Relaxed structures: amorphous B42Al28Si22P8 oxide

A learned potential made each cell by melting and quenching, and DFT then relaxed it at 0 K.

A cell of the glass, with its volume free (Al10B15O61P3Si8), relaxed in r2SCAN+rVV10:
97
Lattice="11.015 0 0 0 11.015 0 0 0 11.015" pbc="T T T"
Si 3.494 10.065 0.284
O 9.02 5.048 0.483
O 3.578 0.601 0.788
O 9.728 1.284 0.754
O 1.321 1.378 0.814
O 2.146 5.054 0.841
O 2.105 9.461 0.789
O 4.778 9.275 0.999
B 2.633 1.501 1.184
Si 10.982 1.793 1.578
O 10.959 3.368 1.938
Si 8.253 4.84 1.858
B 1.606 8.863 1.921
O 2.991 2.52 2.019
O 6.905 5.663 2.022
B 2.369 5.332 2.136
O 0.31 9.2 2.267
O 5.137 3.526 2.381
O 8.168 3.369 2.496
P 5.236 9.122 2.479
O 6.706 9.477 2.564
B 4.223 2.623 2.65
O 3.587 5.666 2.688
O 2.311 8.013 2.674
Al 5.399 5.21 2.818
O 9.614 5.498 2.886
O 1.304 5.342 3.024
O 4.992 7.726 3.022
O 0.004 1.063 3.064
Si 10.98 4.465 3.087
O 9.705 7.823 3.271
O 4.364 10.067 3.302
B 10.786 8.682 3.411
O 6.815 1.014 3.746
O 4.384 1.699 3.705
Al 3.413 7.179 3.711
O 9.188 10.526 3.68
B 9.606 6.626 3.845
Al 7.433 10.347 3.919
Al 7.784 2.639 4.03
P 10.046 0.657 4.2
Al 3.8 0.161 4.488
B 5.697 1.57 4.524
O 5.581 5.475 4.5
O 10.77 3.976 4.598
O 0.327 8.85 4.645
O 9.2 1.8 4.667
O 6.213 2.803 4.95
O 9.649 6.292 5.138
O 2.359 10.611 5.139
O 8.198 4.156 5.185
O 2.964 7.142 5.341
O 10.915 0.253 5.386
O 5.14 0.655 5.548
O 7.053 9.742 5.466
Al 6.405 4.457 5.563
Si 9.68 4.687 5.61
Si 0.96 9.999 5.586
B 2.687 6.745 6.612
Al 6.04 10.51 6.587
O 1.431 6.364 6.999
O 10.186 4.538 7.105
O 0.929 9.516 7.121
O 6.259 4.382 7.22
O 3.75 6.735 7.526
O 4.738 9.938 7.585
O 7.031 0.499 7.774
O 7.079 6.541 7.947
O 9.847 10.311 7.875
Al 0.38 5.426 7.985
B 10.904 9.505 8.032
B 6.457 5.136 8.31
O 7.44 8.994 8.49
Al 8.318 10.506 8.601
B 6.249 1.213 8.734
B 4.487 10.475 8.784
Si 4.368 6.571 8.99
P 6.94 7.663 8.998
O 10.177 6.43 9.059
O 0.013 8.682 9.141
O 5.104 0.657 9.196
O 6.619 2.434 9.164
O 7.708 4.528 9.167
O 5.35 5.306 9.189
O 1.332 4.844 9.33
O 5.436 7.828 9.331
B 7.728 3.158 9.44
B 10.991 7.452 9.66
O 3.624 9.922 9.705
Al 8.748 5.767 9.977
O 8.379 0.272 10.128
O 8.822 2.633 10.058
O 3.247 6.612 10.133
O 7.755 7.216 10.214
Si 1.868 5.829 10.472
B 8.958 1.368 10.635
O 0.761 7.04 10.7

A cell of the glass, with its volume free (Al11B16O64P3Si8), relaxed in r2SCAN+rVV10:
102
Lattice="11.2458 0 0 0 11.2458 0 0 0 11.2458" pbc="T T T"
B 6.089 7.261 0.049
O 1.513 5.79 0.078
O 8.226 4.756 0.158
Al 2.95 4.785 0.313
O 11.107 0.136 0.725
O 10.87 7.168 0.783
O 4.412 10.187 0.775
B 1.273 0.087 0.852
Si 5.086 0.425 0.938
O 3.056 3.212 0.948
Al 2.045 7.21 1.083
Al 8.765 3.656 1.347
O 3.609 6.121 1.291
O 9.065 1.748 1.406
O 8.571 7.356 1.397
O 6.221 7.221 1.53
O 6.54 0.233 1.591
B 9.952 7.479 1.708
Si 10.542 1.159 1.819
O 4.248 1.389 1.927
O 0.232 2.45 1.988
B 3.472 2.51 2.014
O 1.783 0.066 2.083
B 7.479 7.523 2.185
O 10.034 4.301 2.32
Al 7.588 1.271 2.384
O 7.363 3.095 2.391
Al 4.83 6.297 2.498
B 11.159 3.638 2.665
O 1.9 7.879 2.657
O 5.473 4.768 2.906
O 10.253 7.985 2.929
O 3.194 2.966 3.289
O 10.532 0.416 3.36
O 7.533 7.875 3.483
B 2.154 8.896 3.514
Si 6.396 3.702 3.563
O 0.786 3.991 3.642
Al 1.151 0.034 3.707
O 3.457 9.335 3.794
O 8.062 0.748 3.936
O 4.582 7.234 3.873
B 4.564 8.587 3.97
O 5.692 2.262 4.073
O 1.194 9.635 4.147
B 10.347 7.65 4.226
Si 1.917 2.982 4.264
O 5.738 9.242 4.282
B 6.957 8.699 4.464
O 1.488 1.474 4.604
O 10.588 6.325 4.599
Si 9.461 0.729 4.71
O 7.187 4.209 4.876
O 10.183 8.526 5.228
O 9.893 2.124 5.309
P 5.519 1.791 5.528
O 5.413 0.272 5.604
O 2.406 3.767 5.644
O 7.642 8.979 5.605
O 9.49 10.856 5.87
O 4.183 2.308 6.042
B 7.481 3.534 6.05
O 11.082 4.477 6.144
P 10.896 5.964 6.094
Si 9.14 9.289 6.182
O 6.671 2.381 6.342
B 3.424 3.409 6.41
O 0.907 6.734 6.495
Al 10.03 3.177 6.677
O 8.428 3.828 6.893
B 5.006 11.02 6.897
O 9.73 6.343 7.01
O 4.169 9.945 6.976
O 3.837 4.034 7.562
O 9.281 8.858 7.73
O 5.383 0.52 7.926
Al 1.555 7.315 8.024
O 2.368 8.817 8.017
B 3.469 9.52 8.096
O 10.695 2.634 8.155
O 2.887 6.216 8.336
Al 9.741 7.336 8.464
O 1.584 4.116 8.59
P 2.974 4.747 8.654
O 2.846 1.304 9.047
O 0.173 7.135 9.115
Al 4.393 0.583 9.334
Si 0.291 3.296 9.321
O 3.98 9.953 9.397
O 9.179 6.451 9.935
B 1.931 1.224 10.043
O 3.683 4.531 9.964
O 0.941 2.139 10.241
O 10.81 4.376 10.238
O 6.911 6.541 10.535
Al 11.091 6.08 10.601
O 5.222 1.06 10.722
B 8.137 5.886 10.665
O 5.129 8.024 10.765
Si 3.933 9.139 10.905
O 2.043 0.189 10.965
O 2.549 8.428 11.174

A cell of the glass, with its volume free (Al10B15O61P3Si8), relaxed in r2SCAN+rVV10:
97
Lattice="10.9708 0 0 0 10.9708 0 0 0 10.9708" pbc="T T T"
O 4.345 4.186 0.049
B 6.729 2.288 0.33
B 8.484 6.906 0.339
B 3.692 3.122 0.505
B 7.535 4.624 0.634
O 1.702 7.805 0.711
O 9.161 10.521 0.691
O 0.73 0.902 0.839
B 5.298 7.272 1.124
O 4.413 8.278 1.147
O 2.641 10.408 1.309
B 1.596 0.18 1.58
O 6.814 1.92 1.624
O 8.143 7.126 1.613
Al 2.885 8.746 1.685
O 3.89 2.639 1.759
B 8.637 0.13 1.869
O 7.256 4.914 1.895
O 7.372 10.701 2.237
B 6.445 0.726 2.257
Al 0 1.524 2.289
O 5.868 6.872 2.312
B 7.177 6.324 2.363
O 9.351 1.025 2.552
O 0.512 3.157 2.698
O 5.259 0.677 2.891
O 1.169 0.328 3.017
Si 4.453 2.107 3.148
O 2.59 8.462 3.384
O 9.927 4.919 3.515
O 5.507 3.171 3.797
P 0.143 4.054 3.871
O 7.468 6.371 3.866
O 3.238 1.81 4.129
O 1.322 4.915 4.338
Al 2.158 0.536 4.438
Al 8.518 5.133 4.548
B 6.597 2.895 4.586
O 5.02 8.283 4.709
Si 3.454 8.505 4.702
O 7.608 3.723 4.799
Al 6.296 7.15 4.947
O 10.633 3.084 5.007
O 6.582 1.682 5.309
O 3.149 10.13 5.27
O 1.102 0.943 5.737
Al 1.657 6.005 5.691
O 2.911 7.3 5.722
O 7.332 8.188 5.97
O 9.036 5.752 6.072
O 5.6 5.899 6.167
Si 0.364 2.245 6.255
O 4.332 0.889 6.468
O 0.269 6.52 6.503
B 3.592 10.744 6.513
Si 5.732 1.698 6.663
B 8.303 8.404 6.727
O 1.386 3.376 6.794
O 2.743 5.231 6.917
B 10 6.167 6.904
O 5.407 3.261 7.005
Al 4.069 6.515 7.104
O 10.201 1.925 7.36
Si 5.958 4.742 7.396
B 2.287 4.061 7.526
O 9.26 8.658 7.494
O 3.159 10.19 7.646
O 6.528 0.933 7.844
O 4.476 7.986 7.909
O 7.375 4.718 8.064
O 9.686 6.301 8.289
O 4.856 5.418 8.405
Si 3.984 9.268 8.706
O 2.684 3.698 8.761
Si 10.37 2.284 8.946
Al 8.732 5.016 9.072
Al 10.042 8.025 9.064
Si 6.374 0.259 9.301
O 0.961 2.113 9.271
O 9.826 3.721 9.297
O 0.773 7.618 9.338
O 5.188 10.149 9.332
O 10.231 9.828 9.507
B 2.125 2.732 9.599
O 7.778 10.421 9.603
O 9.467 1.224 9.841
O 2.856 8.902 9.809
O 2.845 6.406 9.911
Al 4.434 5.632 10.122
P 9.215 10.7 10.146
P 2.007 7.645 10.202
O 6.176 1.419 10.389
O 9.027 7.742 10.443
O 2.757 2.415 10.738
O 8.268 5.54 10.775
O 7.244 3.485 10.891
O 5.599 6.63 10.911

A cell of the glass, with its volume free (Al10B15O61P3Si8), relaxed in r2SCAN+rVV10:
97
Lattice="10.789 0 0 0 10.789 0 0 0 10.789" pbc="T T T"
B 5.683 3.532 0.084
P 4.741 10.398 0.083
O 2.15 7.727 0.235
O 3.873 0.794 0.352
B 0.322 2.476 0.398
O 6.205 10.537 0.537
O 7.908 1.693 0.55
O 4.671 6.512 0.653
O 1.708 2.556 0.832
O 10.193 3.252 0.926
O 4.214 9.214 0.887
O 10.227 8.938 1.099
O 6.063 4.066 1.328
Si 2.804 8.543 1.427
Si 6.948 0.847 1.529
Al 5.767 5.762 1.768
O 1.822 9.725 1.919
O 5.84 1.641 2.276
Si 0.236 9.634 2.292
O 7.148 6.579 2.375
O 7.957 0.045 2.506
O 10.561 0.431 2.468
Al 2.019 3.034 2.565
Al 9.934 3.696 2.62
O 9.017 5.13 2.753
O 3.302 7.757 2.768
O 3.609 2.864 2.949
Al 5.288 3.184 2.888
B 8.156 6.046 3.087
Si 9.192 0.846 3.202
O 4.94 5.145 3.213
O 8.987 2.395 3.348
O 0.717 3.741 3.305
B 4.255 8.063 3.687
O 0.014 9.025 3.779
O 4.84 9.312 3.78
O 6.382 3.196 4.337
O 7.05 8.624 4.3
B 6.049 9.588 4.325
B 4.57 5.729 4.38
O 8.28 6.538 4.497
O 4.648 7.088 4.561
O 9.124 0.125 4.788
O 6.371 0.013 4.86
B 7.761 7.726 4.944
O 0.994 0.677 5.065
Al 0.013 10.055 5.183
O 4.216 4.948 5.428
Si 7.736 0.313 5.688
P 6.936 3.187 5.721
B 1.952 1.048 5.924
O 7.904 4.317 5.97
O 7.663 1.871 6.109
O 2.167 2.341 6.319
O 8.071 7.764 6.316
O 2.849 0.089 6.373
Al 8.667 5.85 6.353
O 5.762 3.247 6.74
O 10.327 5.83 6.711
O 0.097 9.232 6.706
O 4.355 9.127 6.834
Si 4.73 4.538 6.883
O 7.828 10.076 6.922
B 3.159 9.728 6.952
B 7.521 8.774 7.189
O 5.734 5.719 7.402
O 10.425 0.959 7.819
Si 2.237 3.056 7.765
O 3.501 4.126 7.78
B 0.797 9.105 7.82
O 2.244 9.092 7.865
O 0.889 3.91 8.036
Si 0.387 5.447 8.039
O 6.688 8.352 8.118
O 7.976 5.928 8.195
O 1.655 6.381 8.326
Al 5.029 8.711 8.349
B 6.595 5.973 8.433
O 2.522 2.023 8.943
O 0.447 8.699 9.095
P 9.827 1.042 9.157
O 8.661 2.132 9.161
B 8.993 6.431 9.183
O 4.144 7.432 9.247
O 10.085 5.641 9.272
Al 2.177 7.692 9.292
O 4.777 10.086 9.392
O 6.139 6.145 9.7
O 9.24 10.516 9.708
O 8.789 7.605 9.752
O 6.671 3.174 9.953
B 4.926 6.672 10.148
O 0.1 1.505 10.23
B 7.751 2.365 10.175
Al 9.839 8.929 10.214
Al 3.127 2.241 10.518
O 4.384 3.419 10.595

A cell of the glass, with its volume free (Al11B16O64P3Si8), relaxed in r2SCAN+rVV10:
102
Lattice="11.174 0 0 0 11.174 0 0 0 11.174" pbc="T T T"
Si 6.977 2.999 0.031
Si 4.226 0.335 0.076
B 7.829 0.299 0.06
O 2.86 10.657 0.231
O 3.437 6.06 0.389
O 5.49 3.242 0.615
B 0.26 1.927 0.655
O 0.908 9.56 0.835
O 8.757 0.124 0.938
O 8.074 3.536 1.077
O 6.124 7.748 1.124
O 0.097 0.781 1.286
O 11.158 3.153 1.349
B 2.14 10.047 1.257
Al 10.332 10.476 1.288
O 5.127 0.202 1.37
P 3.27 5.929 1.906
B 8.207 4.487 2.046
O 8.258 8.465 1.992
B 7.014 7.998 2.106
O 2.41 4.721 2.296
O 2.605 7.193 2.402
O 9.537 4.689 2.478
O 2.614 9.892 2.506
O 7.229 5.182 2.604
O 4.589 5.696 2.641
P 10.482 3.473 2.69
O 10.128 9.646 2.792
B 9.224 8.704 3.012
Al 5.366 0.259 3.051
O 9.653 2.313 3.214
O 6.341 1.675 3.355
O 6.501 7.684 3.433
Al 6.031 5.969 3.527
Al 2.806 8.53 3.558
O 6.076 9.965 3.577
O 0.303 3.896 3.737
B 5.593 8.761 3.833
Al 1.977 4.251 3.934
O 9.193 7.901 4.106
O 4.008 0.624 4.167
O 4.4 8.353 4.256
B 6.23 2.476 4.388
O 2.737 2.76 4.366
Al 8.825 2.095 4.723
O 7.342 3.181 4.818
O 1.835 8.148 4.949
P 3.748 1.844 5
O 8.325 0.498 5.065
O 5.082 2.667 5.174
O 11.049 6.414 5.235
O 2.268 5.41 5.256
O 5.967 5.578 5.286
O 8.64 5.601 5.251
Si 9.515 6.915 5.314
Si 1.374 6.782 5.572
Al 7.46 4.602 5.894
O 9.578 2.795 6.116
B 8.496 11.056 6.249
O 8.321 9.696 6.305
O 3.319 1.411 6.41
B 5.478 6.328 6.388
O 9.351 7.63 6.771
O 6.089 7.384 6.965
O 4.36 5.934 7.076
O 1.627 6.629 7.236
B 8.832 8.807 7.198
O 2.622 3.496 7.309
Al 2.816 5.166 7.271
O 8.864 0.571 7.397
Si 9.575 2.041 7.539
B 2.734 2.177 7.468
O 7.176 4.336 7.546
O 11.067 1.861 8.082
Al 4.945 7.508 8.338
O 3.392 8.279 8.381
O 2.351 1.448 8.529
O 8.904 9.122 8.527
O 8.743 2.88 8.65
B 7.655 3.713 8.643
Si 2.147 7.339 8.693
Si 0.882 1.226 9.195
O 2.769 5.854 9.174
O 0.606 10.849 9.396
O 0.961 7.95 9.52
O 5.889 8.666 9.483
O 5.078 6.345 9.808
O 7.023 3.889 9.852
B 6.06 9.946 9.937
O 5.101 10.857 10.008
Si 8.636 8.904 10.075
O 3.931 4.121 10.205
B 3.838 5.522 10.229
Al 0.493 9.409 10.295
O 8.038 7.465 10.404
O 7.409 10.191 10.434
O 0.698 2.111 10.553
Al 6.33 7.287 10.656
O 7.189 1.421 10.83
O 3.832 1.851 10.836
B 4.394 3.094 10.946
O 9.952 9.368 10.882
